Relaxed surfaces of Mg3TeSe2 (Cmc21)

Miller indices refer to the conventional cell with roughly a = 13.0 Å, b = 7.5 Å, c = 7.0 Å. A slab's termination, or an adsorbate's site, needn't be the most stable one. Unless it was free, the lattice is the bulk crystal's, which may come from another functional.

A (110) slab (12 Mg, 8 Se and 4 Te atoms), relaxed in r2SCAN+rVV10:
24
Lattice="6.9905 0 0 0 7.4956 0 0 0 25.1311" pbc="T T F"
Te 4.321 2.363 6.939
Se 0.837 5.138 7.053
Mg 3.221 4.738 7.647
Mg 6.856 2.937 7.719
Mg 0.003 6.356 9.105
Mg 3.504 1.21 9.313
Se 4.402 6.267 9.311
Se 0.895 1.272 9.374
Se 4.407 2.454 11.424
Mg 3.721 4.946 11.42
Te 0.921 4.984 11.39
Mg 0 2.354 11.543
Mg 3.495 1.413 13.588
Se 0.911 1.314 13.707
Mg 0.225 6.317 13.711
Te 4.416 6.279 13.742
Se 4.391 2.496 15.757
Mg 0.009 2.557 15.819
Se 0.907 4.996 15.82
Mg 3.498 4.907 16.026
Mg 3.361 0.831 17.412
Mg 6.717 6.525 17.484
Se 4.333 6.125 18.078
Te 0.826 1.404 18.192

A (100) slab (12 Mg, 8 Se and 4 Te atoms), relaxed in r2SCAN+rVV10 with the first 8 atoms held:
24
Lattice="6.9905 0 0 0 7.476 0 0 0 25.1034" pbc="T T F"
Mg 3.639 2.343 11.446
Te 0.854 2.442 11.446
Te 4.349 5.034 11.446
Mg 0.144 5.133 11.446
Se 4.345 1.227 13.657
Mg 6.922 1.173 13.739
Se 0.85 6.25 13.657
Mg 3.426 6.303 13.739
Se 0.782 2.44 7.06
Se 4.278 5.036 7.06
Mg 3.151 2.902 7.683
Mg 6.646 4.574 7.683
Mg 6.944 1.183 9.093
Mg 3.448 6.293 9.093
Se 4.341 1.242 9.222
Se 0.846 6.234 9.222
Se 0.864 2.489 15.731
Mg 3.477 2.538 15.744
Mg 6.972 4.938 15.744
Se 4.36 4.987 15.731
Mg 6.853 0.988 17.528
Mg 3.358 6.488 17.528
Te 4.27 1.483 18.179
Te 0.775 5.993 18.179

A (310) slab (18 Mg, 12 Se and 6 Te atoms), relaxed in r2SCAN+rVV10:
36
Lattice="6.9905 0 0 0 12.9601 0 0 0 23.2138" pbc="T T F"
Te 0.735 8.626 6.871
Se 0.792 0.068 7.047
Se 0.833 4.343 7.146
Mg 3.253 8.53 7.707
Mg 3.121 0.179 7.772
Mg 3.132 4.335 8.001
Mg 0.045 2.189 8.214
Mg 0.049 6.413 8.386
Mg 0.265 10.915 8.359
Se 4.427 2.211 8.521
Te 4.426 10.862 8.548
Se 4.405 6.455 8.596
Te 0.973 2.125 10.892
Se 0.95 6.567 10.861
Se 0.937 10.789 10.912
Mg 3.77 2.041 11.035
Mg 3.532 6.652 11.035
Mg 3.507 10.81 11.198
Mg 0.012 8.664 12.016
Mg 0.274 4.473 12.179
Mg 0.036 12.822 12.179
Te 4.468 4.389 12.322
Se 4.432 8.685 12.302
Se 4.446 12.907 12.353
Se 0.91 0.059 14.618
Se 0.932 4.303 14.693
Te 0.931 8.613 14.666
Mg 3.545 0.101 14.828
Mg 3.76 8.559 14.855
Mg 3.54 4.325 15
Mg 6.627 2.179 15.213
Mg 6.617 6.335 15.442
Mg 6.749 10.944 15.506
Se 4.328 2.171 16.068
Se 4.287 6.446 16.167
Te 4.23 10.848 16.343

A (010) slab (18 Mg, 12 Se and 6 Te atoms), relaxed in r2SCAN+rVV10:
36
Lattice="6.9905 0 0 0 12.994 0 0 0 23.1871" pbc="T T F"
Te 4.281 0 6.965
Se 4.286 4.286 7.054
Se 4.286 8.708 7.054
Mg 6.626 4.2 7.748
Mg 6.626 8.794 7.748
Mg 6.765 0 7.939
Mg 3.757 6.497 8.175
Mg 3.546 2.252 8.388
Te 0.948 6.497 8.438
Mg 3.546 10.742 8.388
Se 0.913 2.182 8.588
Se 0.913 10.812 8.588
Se 4.443 2.186 10.866
Te 4.447 6.497 10.926
Se 4.443 10.808 10.866
Mg 0.033 2.294 11.029
Mg 0.033 10.7 11.029
Mg 0.241 6.497 11.164
Mg 3.736 0 12.023
Mg 3.528 4.203 12.158
Mg 3.528 8.791 12.158
Te 0.952 0 12.262
Se 0.948 4.311 12.321
Se 0.948 8.683 12.321
Se 4.408 4.315 14.599
Se 4.408 8.679 14.599
Te 4.444 0 14.749
Mg 0.051 4.245 14.8
Mg 0.051 8.749 14.8
Mg 0.262 0 15.012
Mg 3.27 6.497 15.248
Mg 3.131 2.297 15.439
Mg 3.131 10.697 15.439
Se 0.791 2.211 16.133
Se 0.791 10.783 16.133
Te 0.786 6.497 16.222
